Relaxed crystal structures

Gd2Mo4O15 (P-1), relaxed in r2SCAN:
{"group": "P-1", "cell": {"a": 9.344, "b": 10.924, "c": 11.472, "alpha": 104.42, "beta": 109.26, "gamma": 108.98}, "sites": [["Gd", "2i", 0.2142, 0.5561, 0.5894], ["Gd", "2i", 0.2355, 0.7239, 0.1754], ["Gd", "2i", 0.3358, 0.1598, 0.7981], ["Mo", "2i", 0.0664, 0.3687, 0.2023], ["Mo", "2i", 0.0859, 0.8115, 0.4473], ["Mo", "2i", 0.0885, 0.032, 0.1818], ["Mo", "2i", 0.2666, 0.4823, 0.9188], ["Mo", "2i", 0.4153, 0.2771, 0.5187], ["Mo", "2i", 0.4765, 0.0654, 0.1337], ["O", "1a", 0, 0, 0], ["O", "2i", 0.0301, 0.4349, 0.3419], ["O", "2i", 0.0339, 0.6594, 0.4881], ["O", "2i", 0.0529, 0.4204, 0.8865], ["O", "2i", 0.0954, 0.0049, 0.8013], ["O", "2i", 0.1034, 0.1993, 0.666], ["O", "2i", 0.1085, 0.8783, 0.1671], ["O", "2i", 0.1199, 0.7132, 0.9491], ["O", "2i", 0.1485, 0.2452, 0.2251], ["O", "2i", 0.1892, 0.9655, 0.5939], ["O", "2i", 0.2197, 0.51, 0.1984], ["O", "2i", 0.2271, 0.8078, 0.3774], ["O", "2i", 0.2453, 0.1178, 0.3807], ["O", "2i", 0.2896, 0.5169, 0.7825], ["O", "2i", 0.3259, 0.1103, 0.1653], ["O", "2i", 0.3344, 0.3545, 0.9448], ["O", "2i", 0.3324, 0.786, 0.7524], ["O", "2i", 0.3409, 0.4035, 0.5474], ["O", "2i", 0.3836, 0.6447, 0.0655], ["O", "2i", 0.4156, 0.0596, 0.9602], ["O", "2i", 0.4159, 0.6649, 0.5213], ["O", "2i", 0.4535, 0.9268, 0.198], ["O", "2i", 0.4739, 0.2353, 0.6619]]}
